Relaxed structures from a DFT study of Ru(EtCp)2 adsorbed on fluorinated β-Ga2O3(010), with 2.9 terminal F and 8.7 bridging F per nm²

They can include metastable forms and reference structures, such as a clean host or a free molecule. Learned potentials proposed many of the starting structures, and made any amorphous part.

A slab (C14F32Ga48H18O56Ru), relaxed in r2SCAN+rVV10 with the first 48 atoms held:
169
Lattice="11.595 0 0 -2.9132 11.8541 0 0 0 34" pbc="T T F"
F 0.421 1.846 5.002
F 6.207 1.847 5.006
F 2.45 10.017 5.001
F 8.243 10.016 5
F 1.438 5.93 5.186
F 7.235 5.929 5.186
F 4.337 5.929 5.371
F 10.134 5.93 5.371
Ga 0.072 5.023 6.224
Ga 5.868 5.022 6.224
Ga 2.802 6.839 6.224
Ga 8.6 6.838 6.224
F 1.545 0.019 6.572
F 7.342 0.02 6.572
Ga 1.179 1.976 6.566
Ga 6.975 1.976 6.567
O 1.456 3.825 6.609
F 4.438 3.794 6.647
O 7.253 3.825 6.608
F 10.237 3.793 6.646
O 1.418 8.035 6.608
O 7.216 8.034 6.609
F -1.565 8.067 6.646
F 4.232 8.066 6.645
Ga 1.692 9.885 6.566
Ga 7.489 9.884 6.566
F 1.327 11.842 6.574
F 7.125 11.844 6.573
O 0.003 5.939 7.832
O 2.871 5.923 7.832
O 5.801 5.938 7.832
O 8.669 5.922 7.832
O 2.711 2.022 7.922
O 8.508 2.022 7.923
Ga 2.882 4.02 7.894
Ga 8.68 4.019 7.893
Ga -0.009 7.841 7.893
Ga 5.79 7.84 7.894
O 0.161 9.838 7.921
O 5.959 9.839 7.92
Ga 4.268 1.071 8.055
Ga 10.066 1.071 8.054
O 0.104 1.823 8.086
O 5.9 1.823 8.087
O 2.77 10.037 8.085
O 8.567 10.038 8.085
Ga -1.396 10.79 8.053
Ga 4.402 10.79 8.053
Ga -0.037 4.844 9.314
Ga 5.764 4.863 9.337
Ga 2.915 7.017 9.319
Ga 8.714 7.029 9.3
O 4.156 3.987 9.385
O 9.957 3.96 9.372
O -1.277 7.91 9.371
O 4.527 7.883 9.411
Ga 1.352 1.861 9.549
O 7.328 3.848 9.468
O 1.542 3.858 9.464
O 1.347 8.025 9.466
O 7.129 8 9.471
Ga 7.319 9.985 9.547
O 10.059 0.044 9.576
O 4.265 0.084 9.622
Ga 7.122 1.853 9.567
Ga 1.534 10.028 9.568
O -1.395 11.803 9.576
O 4.413 11.795 9.586
O 0.06 5.89 10.838
O 8.614 5.977 10.818
Ga 2.979 4.088 10.897
Ga 8.77 4.064 10.881
O 5.852 5.855 10.904
O 2.834 6.014 10.873
Ga -0.08 7.806 10.88
O 0.151 1.974 11.05
O 2.788 2.09 10.973
O 8.581 2.086 10.969
Ga 5.689 7.768 10.96
O 0.098 9.793 10.987
O 5.88 9.756 10.989
Ga 10.146 1.08 11.103
O 5.959 1.947 11.085
O 2.696 9.93 11.091
O 8.508 9.858 11.05
Ga -1.494 10.758 11.097
Ga 4.316 10.779 11.131
Ga 4.351 1.071 11.221
Ga 8.632 6.995 12.325
O -1.331 7.742 12.347
O 4.169 4.121 12.435
O 9.994 4.131 12.384
Ga 5.818 4.836 12.436
Ga 0.02 4.898 12.371
Ga 2.858 7.041 12.392
Ga 1.422 1.898 12.502
O 1.567 3.945 12.469
O 7.398 3.912 12.52
O 4.527 7.698 12.531
O 7.079 7.926 12.537
O 1.279 7.956 12.524
Ga 7.237 9.935 12.518
Ga 7.23 1.89 12.568
Ga 1.449 10.012 12.602
O 7.252 11.839 12.583
O -1.466 11.851 12.569
O 4.417 11.852 12.613
O 4.337 0.061 12.787
F 3.007 9.743 13.732
O 2.773 2.117 13.783
F 5.757 2.115 13.774
O 8.703 2.092 13.81
F -0.102 2.19 13.797
F 8.6 5.94 13.825
O 0.014 9.739 13.84
O 5.864 9.739 13.841
F 8.804 9.716 13.771
Ga 8.868 3.945 13.866
Ga 2.958 3.956 13.862
F 0.076 5.935 13.889
F 2.764 5.958 13.877
Ga -0.248 7.904 13.853
F 5.865 5.83 13.983
Ga 5.653 7.875 14.089
Ga 10.119 0.931 14.174
Ga -1.374 10.952 14.179
Ga 4.566 10.965 14.233
Ga 4.162 1.058 14.434
H 8.043 7.871 14.793
F 0.021 0.01 15.044
H 3.126 8.096 15.005
F -0.212 11.814 15.303
F 6.058 11.845 15.298
F -0.986 7.752 15.445
F 3.394 11.63 15.37
F 3.079 4.1 15.605
F 9.217 4.174 15.57
C 7.682 7.919 15.8
F 4.563 1.597 16.043
C 3.533 7.942 15.99
H 7.484 10.125 16.123
H 3.699 5.71 16.158
H 7.748 5.771 16.424
C 7.475 9.128 16.533
C 3.796 6.68 16.615
C 7.585 6.805 16.686
Ru 5.647 7.884 16.701
H 3.561 10.039 16.782
C 3.726 8.983 16.944
H 4.288 4.114 17.747
C 7.27 8.776 17.894
H 7.195 11.599 17.948
H 5.911 4.742 17.995
C 4.127 6.926 17.972
C 7.325 7.339 17.974
C 4.106 8.351 18.16
H 5.567 10.986 18.191
C 4.947 4.579 18.48
C 6.548 11.082 18.658
H 7.183 6.761 18.876
C 4.371 5.885 19.016
C 7.123 9.724 19.039
H 4.335 8.864 19.083
H 5.093 3.867 19.293
H 3.402 5.686 19.491
H 8.124 9.859 19.467
H 6.45 11.717 19.538
H 5.005 6.305 19.803
H 6.529 9.252 19.826

A slab (C14F32Ga48H18O56Ru), relaxed in r2SCAN+rVV10 with the first 48 atoms held:
169
Lattice="11.595 0 0 -2.9132 11.8541 0 0 0 34" pbc="T T F"
F 0.421 1.846 5.002
F 6.207 1.847 5.006
F 2.45 10.017 5.001
F 8.243 10.016 5
F 1.438 5.93 5.186
F 7.235 5.929 5.186
F 4.337 5.929 5.371
F 10.134 5.93 5.371
Ga 0.072 5.023 6.224
Ga 5.868 5.022 6.224
Ga 2.802 6.839 6.224
Ga 8.6 6.838 6.224
F 1.545 0.019 6.572
F 7.342 0.02 6.572
Ga 1.179 1.976 6.566
Ga 6.975 1.976 6.567
O 1.456 3.825 6.609
F 4.438 3.794 6.647
O 7.253 3.825 6.608
F 10.237 3.793 6.646
O 1.418 8.035 6.608
O 7.216 8.034 6.609
F -1.565 8.067 6.646
F 4.232 8.066 6.645
Ga 1.692 9.885 6.566
Ga 7.489 9.884 6.566
F 1.327 11.842 6.574
F 7.125 11.844 6.573
O 0.003 5.939 7.832
O 2.871 5.923 7.832
O 5.801 5.938 7.832
O 8.669 5.922 7.832
O 2.711 2.022 7.922
O 8.508 2.022 7.923
Ga 2.882 4.02 7.894
Ga 8.68 4.019 7.893
Ga -0.009 7.841 7.893
Ga 5.79 7.84 7.894
O 0.161 9.838 7.921
O 5.959 9.839 7.92
Ga 4.268 1.071 8.055
Ga 10.066 1.071 8.054
O 0.104 1.823 8.086
O 5.9 1.823 8.087
O 2.77 10.037 8.085
O 8.567 10.038 8.085
Ga -1.396 10.79 8.053
Ga 4.402 10.79 8.053
Ga -0.036 4.846 9.319
Ga 5.764 4.842 9.311
Ga 2.918 7.013 9.319
Ga 8.704 7.011 9.319
O 4.157 3.968 9.372
O 9.952 3.973 9.388
O -1.283 7.886 9.375
O 4.516 7.905 9.373
O 1.534 3.844 9.467
O 7.339 3.85 9.472
O 1.336 8.001 9.466
O 7.141 8.025 9.469
O 4.269 0.056 9.585
O 10.066 0.084 9.62
Ga 1.329 1.851 9.568
Ga 7.148 1.861 9.557
Ga 1.531 9.999 9.556
Ga 7.331 10.025 9.57
O -1.384 11.797 9.585
O 4.405 11.804 9.579
O 5.858 5.891 10.833
Ga 2.974 4.069 10.883
Ga 8.788 4.076 10.915
O 0.052 5.847 10.875
O 2.807 5.984 10.855
O 8.615 5.992 10.864
Ga -0.099 7.768 10.88
Ga 5.7 7.808 10.888
O 2.791 2.083 10.979
O 8.594 2.087 10.988
O 0.095 9.764 10.979
O 5.89 9.792 10.986
Ga 4.363 1.085 11.12
O 0.167 1.961 11.09
O 5.967 1.972 11.072
O 2.711 9.875 11.066
O 8.494 9.934 11.093
Ga -1.475 10.773 11.126
Ga 4.309 10.768 11.108
Ga 10.16 1.067 11.216
O 4.221 4.12 12.354
Ga 0.039 4.813 12.396
Ga 5.84 4.885 12.354
Ga 2.824 6.978 12.393
Ga 8.624 7.035 12.373
O 4.451 7.737 12.369
O -1.326 7.755 12.358
Ga 7.245 1.896 12.537
O 1.626 3.916 12.524
O 7.388 3.94 12.508
O 9.972 4.135 12.47
O 1.275 7.937 12.525
O 7.057 7.957 12.508
Ga 1.445 9.945 12.543
Ga 1.451 1.892 12.57
Ga 7.252 9.995 12.606
O -1.395 11.847 12.611
O 1.438 11.845 12.603
O 4.329 11.85 12.592
O 10.151 0.042 12.769
F -0.03 2.147 13.778
O 2.895 2.108 13.842
O 8.632 2.11 13.803
F 5.698 2.159 13.813
F 2.991 9.696 13.812
O 5.803 9.742 13.835
F 8.815 9.65 13.764
Ga 3.154 3.947 13.867
Ga 8.772 3.966 13.926
F 0.108 5.929 13.863
F 2.8 5.913 13.895
F 5.889 5.945 13.851
F 8.643 6.001 13.882
Ga -0.235 7.898 13.857
Ga 5.552 7.908 13.861
O 0.044 9.736 13.853
Ga 4.28 0.906 14.211
Ga -1.324 10.932 14.227
Ga 4.404 10.942 14.197
Ga 10.06 1.001 14.433
F -2.683 11.722 15.144
F 2.853 11.852 15.063
F 0.093 11.844 15.273
F 5.605 11.814 15.293
F 3.924 4.105 15.443
F -0.86 7.72 15.49
F 4.925 7.731 15.495
H 6.257 4.19 15.768
H -0.196 5.209 15.904
F 10.253 1.734 16.043
C 8.553 4.123 15.963
H 8.759 3.054 16.142
C 7.167 4.65 16.128
C 9.436 5.087 16.664
C 7.269 5.937 16.697
C -0.686 4.905 16.833
H 6.436 6.606 16.858
H -0.487 3.836 16.956
C 8.635 6.193 17.033
H 6.867 1.194 17.127
H 9.002 7.09 17.506
H 4.419 11.44 17.665
H -0.208 6.783 17.8
C 7.058 0.582 18.011
C -0.094 5.713 17.979
Ru 7.959 4.378 18.094
H 0.972 5.505 18.074
H 9.111 1.183 18.279
H 6.129 0.497 18.577
C 8.178 1.177 18.851
H -0.58 5.463 18.924
H 5.691 2.805 19.059
C 7.898 2.562 19.342
C 6.63 3.219 19.39
H 8.359 0.546 19.73
C 8.879 3.477 19.85
H 9.935 3.271 19.942
C 6.824 4.532 19.914
H 6.057 5.276 20.063
C 8.218 4.689 20.209
H 8.682 5.572 20.621

A slab (F32Ga48O56), relaxed in r2SCAN+rVV10 with the first 48 atoms held:
136
Lattice="11.595 0 0 -2.9132 11.8541 0 0 0 27" pbc="T T F"
F 0.421 1.846 5.002
F 6.207 1.847 5.006
F 2.45 10.017 5.001
F 8.243 10.016 5
F 1.438 5.93 5.186
F 7.235 5.929 5.186
F 4.337 5.929 5.371
F 10.134 5.93 5.371
Ga 0.072 5.023 6.224
Ga 5.868 5.022 6.224
Ga 2.802 6.839 6.224
Ga 8.6 6.838 6.224
F 1.545 0.019 6.572
F 7.342 0.02 6.572
Ga 1.179 1.976 6.566
Ga 6.975 1.976 6.567
O 1.456 3.825 6.609
F 4.438 3.794 6.647
O 7.253 3.825 6.608
F 10.237 3.793 6.646
O 1.418 8.035 6.608
O 7.216 8.034 6.609
F -1.565 8.067 6.646
F 4.232 8.066 6.645
Ga 1.692 9.885 6.566
Ga 7.489 9.884 6.566
F 1.327 11.842 6.574
F 7.125 11.844 6.573
O 0.003 5.939 7.832
O 2.871 5.923 7.832
O 5.801 5.938 7.832
O 8.669 5.922 7.832
O 2.711 2.022 7.922
O 8.508 2.022 7.923
Ga 2.882 4.02 7.894
Ga 8.68 4.019 7.893
Ga -0.009 7.841 7.893
Ga 5.79 7.84 7.894
O 0.161 9.838 7.921
O 5.959 9.839 7.92
Ga 4.268 1.071 8.055
Ga 10.066 1.071 8.054
O 0.104 1.823 8.086
O 5.9 1.823 8.087
O 2.77 10.037 8.085
O 8.567 10.038 8.085
Ga -1.396 10.79 8.053
Ga 4.402 10.79 8.053
Ga -0.037 4.849 9.323
Ga 5.761 4.842 9.327
Ga 2.891 7.019 9.305
Ga 8.72 7.014 9.312
O 4.501 7.901 9.349
O 4.153 3.975 9.384
O 9.954 3.963 9.372
O -1.282 7.905 9.372
O 1.536 3.848 9.47
O 7.326 3.835 9.478
O 1.337 8.033 9.466
O 7.134 8.009 9.453
O 4.266 0.092 9.627
O 10.06 0.059 9.59
Ga 7.121 1.844 9.579
Ga 1.344 1.862 9.567
Ga 1.526 10.037 9.574
Ga 7.335 10.012 9.552
O -1.397 11.809 9.576
O 4.422 11.789 9.591
O 0.053 5.89 10.85
O 2.811 5.996 10.839
O 8.594 5.967 10.83
Ga 5.694 7.769 10.81
Ga 2.974 4.077 10.905
Ga 8.778 4.053 10.889
O 5.861 5.859 10.889
Ga -0.097 7.815 10.891
O 2.791 2.086 11.002
O 8.585 2.08 10.999
O 0.087 9.806 10.982
O 5.89 9.756 11.016
Ga 10.155 1.073 11.139
O 5.977 1.915 11.108
O 0.159 1.966 11.081
O 2.682 9.946 11.1
O 8.516 9.891 11.052
Ga -1.481 10.792 11.117
Ga 4.31 10.773 11.135
Ga 4.353 1.06 11.244
Ga 2.773 7.03 12.348
O 4.437 7.746 12.292
O -1.357 7.752 12.349
O 4.197 4.145 12.406
O 9.994 4.169 12.378
Ga 5.84 4.829 12.423
Ga 0.045 4.891 12.391
Ga 8.656 6.933 12.373
O 7.108 7.934 12.448
O 1.603 3.957 12.508
O 1.228 7.972 12.487
Ga 7.28 9.942 12.536
O 1.427 0.005 12.608
Ga 1.438 1.917 12.566
Ga 7.23 1.856 12.61
O 7.402 3.923 12.559
Ga 1.436 10.005 12.624
O 7.201 11.815 12.622
O 4.423 11.793 12.651
O 4.327 0.05 12.808
Ga 5.643 7.851 13.644
F 3.019 9.589 13.746
F 5.753 2.113 13.772
O 8.691 2.096 13.837
F -0.131 2.159 13.783
O 2.796 2.152 13.85
O -0.013 9.739 13.842
F 8.755 9.692 13.796
Ga 8.924 3.941 13.894
Ga 3.081 3.974 13.913
F 8.493 5.931 13.886
F 0.086 5.967 13.88
F 2.774 6.023 13.854
Ga -0.293 7.911 13.877
F 5.786 6.036 13.976
O 5.828 9.588 14.029
Ga 10.076 0.907 14.232
Ga -1.412 10.941 14.221
Ga 4.463 10.88 14.272
Ga 4.192 1.024 14.498
F 8.633 11.846 15.059
F 3.15 11.614 15.216
F 5.907 11.785 15.24
F -0.247 11.819 15.311
F 9.673 4.142 15.45
F 3.821 4.364 15.433
F -1.137 7.758 15.398
F 4.521 1.63 16.088
